Relaxed structures from a DFT study of Sn on Zn's site next to interstitial H in ZnO (P63mc)

They can include metastable forms, forms that only their symmetry keeps from distorting, and reference structures, such as a clean host or a free molecule. Many lattices were held, and may come from another functional. Learned potentials proposed many of the starting structures, and made any amorphous part.

A supercell with the defect (1 H, 70 O, 1 Sn and 69 Zn atoms, charge +1), relaxed in r2SCAN:
141
Lattice="0 11.2078 -5.2115 8.0885 -8.4059 -5.2115 -8.0885 -8.4059 -5.2115" pbc="T T T"
O -0.036 -9.473 -13.681
O 0.003 -3.653 -13.638
Sn 1.618 -4.857 -13.066
Zn -0.133 -7.612 -13
Zn -1.633 -4.671 -13.029
Zn -3.227 -1.876 -13.048
Zn -0.007 -1.773 -13
Zn 3.241 -1.775 -12.999
O 0.003 -13.069 -11.054
O -1.615 -10.274 -11.056
O 1.618 -10.274 -11.056
O -3.223 -7.462 -11.058
O 0.012 -7.47 -11.063
O 3.223 -7.471 -11.061
O -1.59 -4.674 -11.06
O -3.192 -1.901 -11.072
O -4.807 0.886 -11.118
O -1.611 0.942 -11.051
O 4.846 0.943 -11.052
O 1.618 -4.581 -10.98
O 0.004 -1.838 -11.035
O 3.23 -1.837 -11.035
O 1.618 0.946 -11.048
Zn -6.473 1.814 -10.656
Zn -0.016 -14.925 -10.452
Zn -4.803 -0.983 -10.467
Zn -1.619 -12.138 -10.424
Zn 1.619 -12.139 -10.419
Zn 0.001 -9.352 -10.42
Zn -1.613 -6.534 -10.416
Zn 1.618 -6.531 -10.41
Zn -3.228 -3.76 -10.429
Zn -0.047 -3.677 -10.368
Zn 3.283 -3.675 -10.37
Zn -1.622 -0.916 -10.412
Zn 1.617 -0.907 -10.394
Zn 4.856 -0.915 -10.412
Zn -3.24 1.858 -10.445
Zn 0.003 1.876 -10.421
Zn 3.232 1.877 -10.421
Zn 6.475 1.859 -10.444
H -6.467 0.039 -9.072
O -6.47 0.976 -8.797
O -1.626 -12.12 -8.451
O -3.223 -9.332 -8.463
O 0.001 -9.33 -8.451
O 3.233 -9.329 -8.451
O 1.618 -6.524 -8.455
O -6.471 -3.798 -8.46
O -3.216 -3.79 -8.457
O 6.452 -3.788 -8.456
O -4.816 -1.067 -8.469
O -3.246 1.868 -8.459
O 6.482 1.868 -8.458
O -1.625 4.66 -8.453
O 4.861 4.659 -8.452
O 1.618 -12.109 -8.446
O -4.849 -6.56 -8.442
O 4.844 -6.551 -8.447
O -1.608 -6.55 -8.447
O -0.007 -3.723 -8.413
O 3.242 -3.724 -8.413
O -1.616 -0.932 -8.437
O 1.617 -0.925 -8.425
O 4.852 -0.931 -8.437
O 0.002 1.872 -8.446
O 3.234 1.872 -8.445
O 1.616 4.667 -8.444
O -4.854 4.75 -8.427
Zn -4.827 -10.298 -7.884
Zn -1.618 -10.256 -7.815
Zn 4.85 -10.256 -7.816
Zn 1.618 -10.243 -7.807
Zn -3.226 -7.478 -7.821
Zn 0.01 -7.469 -7.816
Zn 3.227 -7.469 -7.813
Zn -4.843 -4.693 -7.826
Zn -1.605 -4.695 -7.8
Zn 1.615 -4.659 -7.815
Zn 4.841 -4.697 -7.803
Zn -6.472 -1.962 -7.807
Zn -3.19 -1.94 -7.818
Zn 0.004 -1.852 -7.792
Zn 3.231 -1.853 -7.795
Zn 6.426 -1.937 -7.816
Zn -4.718 0.794 -7.786
Zn -1.603 0.938 -7.824
Zn 1.618 0.945 -7.807
Zn 4.84 0.94 -7.819
Zn -3.215 3.734 -7.817
Zn 0.002 3.739 -7.82
Zn 3.232 3.739 -7.823
Zn -1.632 6.531 -7.837
Zn 1.619 6.534 -7.819
O -1.662 6.506 -5.86
O -0.047 9.292 -5.907
O -6.471 -7.486 -5.818
O -3.242 -7.475 -5.834
O 0.003 -7.468 -5.842
O 3.231 -7.467 -5.841
O 6.478 -7.475 -5.835
O -4.856 -4.664 -5.843
O -1.625 -4.678 -5.831
O 1.618 -4.673 -5.845
O 4.86 -4.677 -5.832
O -3.237 -1.869 -5.845
O -0.002 -1.864 -5.819
O 3.237 -1.865 -5.821
O -1.628 0.945 -5.849
O 1.617 0.935 -5.829
O -3.263 3.732 -5.848
O -0.005 3.732 -5.845
O 3.24 3.731 -5.845
O 1.619 6.539 -5.837
Zn -0.05 7.422 -5.259
Zn -4.838 -6.52 -5.24
Zn -1.613 -6.545 -5.218
Zn 1.617 -6.533 -5.208
Zn 4.849 -6.544 -5.219
Zn -3.235 -3.733 -5.212
Zn 0 -3.744 -5.227
Zn 3.237 -3.744 -5.225
Zn -4.853 -0.946 -5.209
Zn -1.627 -0.924 -5.225
Zn 1.618 -0.93 -5.201
Zn 4.862 -0.925 -5.225
Zn -3.239 1.871 -5.204
Zn -0.004 1.868 -5.212
Zn 3.239 1.867 -5.212
Zn -1.627 4.648 -5.217
Zn 1.618 4.663 -5.225
O -0.005 -3.766 -3.25
O -1.632 -0.926 -3.252
O 3.239 -3.764 -3.25
O -3.23 -3.714 -3.24
O 1.617 -0.948 -3.215
O -0.004 1.848 -3.231
Zn -0.031 -1.894 -2.674
Zn -1.624 0.928 -2.61
Zn 1.616 0.93 -2.624
Zn -0.011 3.715 -2.611
